Relaxed structures from a DFT study of a Si vacancy near the interface of SiO2 on the polar faces of 4H-SiC

They can include metastable forms and reference structures, such as a clean host or a free molecule. Learned potentials proposed many of the starting structures, and made any amorphous part.

A periodic cell (C182H16O126Si239, charge -3, net moment 1 μB), relaxed in HSE06:
563
Lattice="10.6704 11.089 0 -11.524 11.089 0 -0.8096 0.6209 25.9901" pbc="T T T"
C 4.059 4.63 0.521
C 3.629 15.72 0.516
C 3.165 7.621 0.642
C 2.737 18.71 0.642
C 0.97 5.296 0.739
C -4.945 6.859 0.716
C 6.154 6.859 0.722
C -2.827 9.029 0.713
C 8.27 9.027 0.72
C -3.562 12.134 0.746
C 7.535 12.133 0.747
C -6.589 12.719 0.66
C 4.507 12.719 0.661
C 0.539 16.387 0.745
C 1.886 2.376 0.778
C -1.083 3.048 0.806
C -1.915 6.064 0.817
C 0.181 8.286 0.817
C -5.794 9.813 0.792
C 5.304 9.813 0.795
C -8.782 10.557 0.775
C 2.315 10.559 0.775
C -0.675 11.2 0.782
C 10.422 11.196 0.787
C 1.456 13.469 0.781
C -1.511 14.141 0.809
C -4.491 14.978 0.798
C 6.603 14.976 0.792
C -2.343 17.154 0.827
C -0.249 19.372 0.824
Si 2.752 5.848 1.194
Si 2.319 16.937 1.197
Si -4.067 10.326 1.29
Si 7.032 10.322 1.297
Si -7.897 13.982 1.255
Si 3.196 13.983 1.255
Si -5.785 16.215 1.324
Si 5.306 16.214 1.312
Si 0.607 3.574 1.407
Si -2.362 4.316 1.408
Si -3.246 7.319 1.363
Si -6.226 8.084 1.351
Si 4.875 8.083 1.355
Si 1.892 8.816 1.363
Si -1.117 9.498 1.394
Si -7.065 11.039 1.38
Si 4.034 11.039 1.381
Si -10.067 11.746 1.405
Si 1.03 11.75 1.403
Si -4.927 13.264 1.373
Si 6.169 13.261 1.371
Si 0.176 14.669 1.418
Si -2.789 15.41 1.426
Si -3.671 18.406 1.383
Si 1.461 19.903 1.367
Si -1.546 20.581 1.408
Si -0.227 6.581 1.452
Si 9.203 12.448 1.52
Si -1.895 12.454 1.521
Si -0.658 17.669 1.471
C 2.75 5.839 3.135
C 2.321 16.927 3.133
C -3.224 7.315 3.239
C -6.223 8.069 3.225
C 4.874 8.069 3.226
C 1.903 8.802 3.242
C -4.066 10.309 3.198
C 7.033 10.311 3.201
C -7.065 11.032 3.25
C -4.932 13.236 3.246
C 6.165 13.237 3.248
C -7.904 13.983 3.173
C 3.191 13.984 3.172
C -5.794 16.198 3.214
C 5.298 16.197 3.204
C 1.474 19.891 3.242
C 0.618 3.604 3.276
C -2.363 4.353 3.273
C -0.223 6.567 3.298
C -1.1 9.517 3.267
C 4.033 11.033 3.251
C -10.058 11.752 3.275
C 1.039 11.754 3.273
C -1.923 12.473 3.344
C 9.174 12.472 3.347
C 0.187 14.698 3.284
C -2.79 15.443 3.285
C -0.653 17.655 3.312
C -3.65 18.404 3.254
C -1.529 20.602 3.278
Si 2.343 4.122 3.836
Si 4.451 6.338 3.844
Si -4.51 8.569 3.845
Si 1.908 15.214 3.842
Si 4.014 17.427 3.838
Si 0.209 1.889 3.937
Si -0.653 4.839 3.904
Si -3.663 5.591 3.864
Si 1.497 7.068 3.863
Si -1.518 7.801 3.898
Si 6.591 8.566 3.864
Si -7.498 9.302 3.881
Si 3.607 9.302 3.881
Si 0.616 10.024 3.893
Si -2.374 10.749 3.912
Si 8.723 10.742 3.922
Si -5.356 11.517 3.875
Si 5.744 11.512 3.878
Si -8.341 12.263 3.872
Si 2.756 12.265 3.871
Si -0.221 12.985 3.942
Si -3.228 13.722 3.92
Si 7.869 13.716 3.905
Si -6.212 14.474 3.863
Si 4.879 14.473 3.857
Si -1.089 15.935 3.945
Si -4.08 16.682 3.906
Si 1.063 18.156 3.881
Si -1.947 18.882 3.939
Si 0.186 21.106 3.903
C 2.342 4.122 5.738
C -3.656 5.591 5.748
C 4.452 6.341 5.735
C -4.51 8.559 5.736
C 6.587 8.564 5.735
C -6.213 14.465 5.75
C 4.884 14.468 5.748
C 1.915 15.212 5.74
C 4.026 17.428 5.731
C 1.063 18.157 5.749
C 0.199 1.893 5.803
C -0.655 4.844 5.775
C 1.492 7.069 5.751
C -1.514 7.8 5.773
C -7.494 9.3 5.764
C 3.603 9.302 5.765
C 0.617 10.025 5.779
C -2.376 10.744 5.78
C 8.722 10.75 5.79
C -5.359 11.498 5.755
C 5.741 11.505 5.76
C -8.343 12.258 5.765
C 2.755 12.26 5.764
C -0.229 12.981 5.803
C -3.23 13.715 5.774
C 7.869 13.718 5.777
C -1.089 15.936 5.805
C -4.078 16.68 5.779
C -1.943 18.888 5.801
C 0.191 21.114 5.785
Si 0.642 3.622 6.386
Si -2.37 4.356 6.378
Si 2.768 5.842 6.39
Si -0.215 6.573 6.375
Si -3.236 7.324 6.365
Si -6.219 8.062 6.375
Si 4.894 8.066 6.389
Si 1.907 8.796 6.396
Si -1.09 9.527 6.404
Si -4.086 10.274 6.399
Si 7.012 10.263 6.416
Si -7.062 11.019 6.398
Si 4.036 11.023 6.397
Si -10.044 11.746 6.414
Si 1.05 11.758 6.411
Si -1.953 12.483 6.398
Si 9.149 12.473 6.396
Si -4.933 13.222 6.39
Si 6.155 13.223 6.385
Si -7.906 13.978 6.394
Si 3.179 13.983 6.394
Si 0.201 14.724 6.403
Si -5.782 16.201 6.382
Si 5.298 16.199 6.366
Si 2.324 16.935 6.401
Si 1.473 19.871 6.409
Si -1.519 20.6 6.426
Si -2.794 15.458 6.494
Si -0.664 17.657 6.486
Si -3.649 18.402 6.473
C -5.358 5.111 8.244
C -0.212 6.574 8.247
C -3.236 7.329 8.237
C -5.803 16.195 8.245
C 0.645 3.626 8.26
C -2.362 4.356 8.252
C 2.753 5.839 8.281
C -6.211 8.062 8.265
C 4.85 8.063 8.273
C -9.18 8.818 8.289
C 1.893 8.796 8.281
C -1.086 9.514 8.282
C -4.087 10.271 8.284
C 7.011 10.312 8.297
C -7.07 11.016 8.287
C 4.034 11.02 8.288
C -10.047 11.76 8.297
C 1.056 11.752 8.293
C -1.93 12.428 8.257
C 9.151 12.483 8.262
C -4.979 13.183 8.259
C 6.152 13.228 8.262
C -7.917 13.972 8.286
C 3.19 13.97 8.287
C 0.22 14.708 8.261
C -2.833 15.271 8.282
C 2.362 16.912 8.287
C -0.519 17.697 8.267
C -3.759 18.509 8.253
C -1.513 20.624 8.292
Si -1.054 3.101 8.847
Si -1.934 6.113 8.821
Si -1.51 14.187 8.824
Si -4.51 14.929 8.811
Si 6.567 14.95 8.833
Si 1.056 5.341 8.908
Si -4.937 6.831 8.883
Si 3.182 7.568 8.911
Si 0.195 8.293 8.898
Si -2.803 9.045 8.897
Si -5.794 9.783 8.914
Si 5.316 9.775 8.912
Si -8.765 10.517 8.912
Si 2.332 10.521 8.912
Si -0.661 11.249 8.9
Si -3.649 12.01 8.899
Si 7.443 12.011 8.912
Si -6.648 12.73 8.931
Si 4.455 12.74 8.935
Si -9.613 13.485 8.921
Si 1.474 13.497 8.916
Si -7.477 15.698 8.909
Si 3.614 15.697 8.912
Si 0.596 16.462 8.896
Si -5.322 17.933 8.872
Si 2.748 18.649 8.906
Si -0.241 19.341 8.89
Si -3.241 20.09 8.889
Si -1.095 22.338 8.905
C -1.043 3.098 10.707
C -1.935 6.123 10.669
C -1.455 14.167 10.688
C -4.561 14.932 10.665
C 6.559 14.942 10.684
C 1.05 5.342 10.817
C -4.931 6.833 10.781
C -7.902 7.57 10.818
C 3.185 7.569 10.819
C 0.192 8.292 10.789
C -2.802 9.046 10.792
C -5.788 9.786 10.821
C 5.309 9.787 10.823
C -8.765 10.532 10.804
C 2.329 10.523 10.801
C -11.763 11.282 10.798
C -0.663 11.266 10.791
C -3.645 12.013 10.812
C 7.451 12.024 10.825
C -9.616 13.501 10.828
C 1.488 13.495 10.823
C -7.492 15.7 10.816
C 3.62 15.697 10.822
C 0.64 16.43 10.817
C -2.35 17.253 10.764
C -5.372 17.926 10.78
C -0.218 19.408 10.79
C -3.231 20.164 10.794
C -6.648 12.738 10.861
C 4.456 12.74 10.865
Si -2.78 15.485 10.914
Si -2.363 4.356 11.085
Si -0.673 17.669 11.345
Si -3.642 18.41 11.333
Si -1.509 1.426 11.442
Si 0.606 3.622 11.449
Si -5.327 5.095 11.381
Si 2.767 5.844 11.441
Si -0.257 6.561 11.389
Si -3.217 7.303 11.378
Si 4.904 8.058 11.447
Si -9.202 8.805 11.406
Si 1.897 8.799 11.41
Si -1.083 9.545 11.384
Si -4.077 10.289 11.423
Si 7.024 10.285 11.426
Si -10.052 11.765 11.399
Si 1.045 11.767 11.395
Si -1.931 12.525 11.422
Si -4.917 13.267 11.42
Si 6.179 13.257 11.441
Si 0.174 14.716 11.425
Si -5.747 16.187 11.357
Si 2.333 16.931 11.438
Si -1.511 20.63 11.377
Si -6.201 8.063 11.451
Si -7.076 11.005 11.469
Si 4.025 10.997 11.469
Si -7.92 13.994 11.485
Si 3.174 13.991 11.487
C -2.777 15.455 12.696
C -2.356 4.342 12.809
C -5.707 16.175 13.246
C -5.277 5.086 13.265
C 2.785 5.861 13.35
C -0.285 6.533 13.292
C -3.195 7.273 13.276
C -9.211 8.803 13.289
C 1.876 8.799 13.288
C -1.082 9.561 13.257
C -4.076 10.285 13.317
C 7.017 10.289 13.324
C -10.046 11.771 13.263
C 1.048 11.77 13.258
C -0.697 17.634 13.278
C -3.631 18.377 13.261
C -1.507 20.654 13.256
C -1.515 1.457 13.425
C 0.565 3.629 13.407
C -6.176 8.06 13.4
C 4.915 8.061 13.4
C -7.073 10.987 13.399
C 4.018 10.985 13.399
C -1.94 12.547 13.404
C -4.899 13.273 13.356
C 6.193 13.273 13.377
C 0.139 14.719 13.39
C 2.363 16.952 13.352
C -7.938 14.015 13.455
C 3.155 14.014 13.456
Si -3.874 16.536 13.71
Si -0.902 4.795 13.835
Si -3.459 5.44 13.781
Si -1.5 7.818 13.832
Si -3.16 13.997 13.785
Si -1.336 15.896 13.764
Si -1.93 18.9 13.815
Si -2.741 2.883 13.861
Si -6.545 6.302 13.909
Si 4.562 6.301 13.898
Si 1.424 7.073 13.882
Si -4.434 8.534 13.944
Si 6.665 8.528 13.943
Si -10.48 10.045 13.87
Si 0.616 10.05 13.87
Si -2.368 10.789 13.908
Si 8.73 10.775 13.914
Si -5.348 11.533 13.944
Si -8.36 12.242 13.95
Si 2.732 12.241 13.949
Si -6.165 14.512 13.933
Si 4.919 14.507 13.947
Si 0.994 18.165 13.879
Si 0.224 1.874 13.982
Si 2.252 4.198 14.027
Si -7.54 9.222 14.02
Si 3.557 9.218 14.019
Si 5.743 11.522 13.953
Si -0.208 12.974 13.969
Si 1.814 15.291 14.021
C -2.804 15.497 15.038
C -2.377 4.41 15.123
H 1.263 7.141 15.331
H 0.857 18.241 15.331
O -6.306 6.168 15.545
O 4.785 6.162 15.537
O -1.557 7.947 15.466
O -10.423 10.213 15.522
O 0.667 10.214 15.52
O -2.361 10.521 15.545
O -1.987 19.032 15.455
O -4.104 8.569 15.581
O 6.986 8.573 15.585
O 3.323 8.95 15.646
O -7.761 8.95 15.65
O 8.736 10.518 15.551
O -5.452 11.545 15.569
O 5.633 11.548 15.576
O -8.571 12.124 15.586
O 2.52 12.123 15.584
O -0.011 12.747 15.641
O -6.008 14.717 15.574
O 5.081 14.72 15.585
O 0.422 1.657 15.651
O 1.999 4.486 15.652
O 1.574 15.573 15.65
Si -2.608 9.012 16.102
H -2.824 15.525 16.124
Si -3.035 20.091 16.098
H -2.394 4.451 16.209
Si -9.995 11.633 16.2
Si 1.094 11.638 16.197
Si -6.334 16.003 16.49
Si 4.755 16.007 16.503
H -0.71 1.746 17.065
Si 2.411 5.139 17.078
O 2.447 6.754 17.089
Si -8.023 8.251 17.096
Si 3.073 8.253 17.096
Si -5.312 11.85 17.126
Si 5.784 11.853 17.133
H -1.142 12.842 17.055
Si 1.975 16.228 17.076
O 2.019 17.843 17.093
O -4.087 12.876 17.333
O 7.014 12.877 17.332
O -7.635 15.664 17.395
O 3.454 15.668 17.404
O -4.83 5.277 17.644
O -5.252 16.367 17.634
O -2.346 8.953 17.675
O -6.646 12.56 17.731
O 4.453 12.569 17.738
O -2.771 20.036 17.671
O -6.573 8.195 17.799
O 4.525 8.201 17.794
O -9.875 11.494 17.807
O 1.217 11.494 17.804
O -1.082 1.559 17.938
O -5.044 10.421 17.857
O 6.054 10.426 17.866
O -1.511 12.646 17.927
O -9.02 9.096 18.059
O 2.075 9.095 18.059
O 1.519 4.603 18.321
O 1.082 15.687 18.318
Si -2.918 13.253 18.375
Si 8.179 13.252 18.38
O -2.386 3.784 18.517
O -2.81 14.874 18.509
Si -5.526 9.082 18.629
Si 5.572 9.082 18.63
O -2.155 6.487 18.707
O -2.579 17.577 18.709
Si -2.71 7.999 18.917
Si -9.618 10.325 18.922
Si 1.478 10.326 18.921
Si -3.136 19.087 18.915
O -4.32 8.086 19.032
O -4.747 19.175 19.031
Si -6.977 13.315 19.127
Si 4.118 13.318 19.135
Si -5.231 5.047 19.234
Si -5.655 16.133 19.221
O -8.537 13.702 19.276
O 2.557 13.702 19.279
O -6.049 14.582 19.406
O 5.042 14.587 19.421
Si -2.412 5.082 19.483
Si -2.839 16.169 19.478
Si 1.887 3.725 19.643
Si 1.454 14.814 19.641
H -6.275 5.95 19.707
O 0.076 10.028 19.659
H -6.702 17.032 19.695
O -0.35 21.116 19.66
O -3.337 12.554 19.776
O 7.756 12.554 19.779
O -6.227 9.566 19.988
O 4.866 9.563 19.989
O -3.889 5.24 20.123
O -8.581 10.667 20.143
O 2.516 10.668 20.142
O -4.317 16.326 20.115
O 0.526 3.029 20.177
O -2.048 8.603 20.246
O 0.096 14.114 20.177
O -2.478 19.695 20.245
O -6.563 12.262 20.271
O 4.532 12.262 20.276
O -1.755 15.945 20.649
O -1.325 4.86 20.651
Si -7.036 10.777 20.66
Si 4.061 10.775 20.661
Si -1.003 9.69 20.811
Si -1.431 20.779 20.811
O 2.438 4.663 20.875
O 2.004 15.755 20.87
Si -0.515 3.608 21.287
O -1.849 10.977 21.309
O 9.251 10.979 21.309
Si -2.846 12.256 21.277
Si 8.251 12.256 21.28
Si -0.945 14.695 21.287
O -1.547 2.463 21.731
O -1.975 13.549 21.733
O 1.057 6.696 21.766
O 0.623 17.785 21.768
O -0.245 9.003 22.066
O -0.674 20.093 22.067
Si 1.662 5.247 22.18
O -6.579 10.697 22.211
O 4.521 10.695 22.213
O -4.174 12.032 22.198
O 6.925 12.033 22.202
Si 1.23 16.336 22.178
O 0.418 4.218 22.482
O -0.011 15.306 22.481
Si 0.197 7.63 22.771
Si -0.236 18.72 22.774
Si -5.472 11.537 23.065
Si 5.628 11.534 23.069
O -1.12 6.783 23.226
O -1.553 17.876 23.232
O 2.538 5.494 23.515
O 2.111 16.581 23.509
O -6.299 12.666 23.84
O 4.798 12.663 23.841
O 1.15 7.92 24.048
O 0.721 19.009 24.048
O -2.256 4.453 24.127
O -2.686 15.547 24.13
O -7.413 14.787 24.242
O 3.686 14.786 24.241
O -1.343 2.024 24.342
O -6.028 5.996 24.324
O -7.168 8.185 24.288
O 3.932 8.184 24.293
O -4.43 8.251 24.305
O -4.929 10.653 24.286
O 6.171 10.653 24.291
O -1.768 13.122 24.342
O -6.453 17.084 24.328
O -4.857 19.34 24.307
O -8.724 10.114 24.352
O 2.372 10.114 24.352
O -2.389 10.382 24.358
O -11.099 11.251 24.356
O -0.002 11.254 24.354
O -8.892 12.663 24.382
O 2.206 12.664 24.383
O -2.815 21.464 24.363
Si -1.503 5.871 24.5
Si -1.936 16.965 24.508
Si -7.845 16.261 24.632
Si 3.249 16.26 24.627
Si -5.786 7.515 24.846
Si -8.662 8.562 24.791
Si 2.438 8.562 24.791
Si -7.443 13.292 24.772
Si 3.655 13.291 24.772
Si 5.314 7.514 24.853
Si -3.786 9.678 24.855
Si 7.311 9.674 24.863
Si -9.6 11.321 24.931
Si 1.497 11.322 24.93
Si -1.466 11.632 24.917
Si 9.631 11.624 24.922
Si -2.297 3.116 25.079
Si -2.725 14.212 25.083
O -0.095 5.669 25.314
O -0.527 16.765 25.32
O -2.547 6.755 25.372
O -4.075 13.232 25.359
O 7.02 13.233 25.36
O -2.982 17.845 25.381
H 0.994 3.004 25.674
H -0.647 8.863 25.713
H -6.635 10.446 25.691
H 4.466 10.445 25.693
H 0.559 14.103 25.677
H -5.267 15.59 25.695
H 5.825 15.583 25.689
H -1.083 19.945 25.721
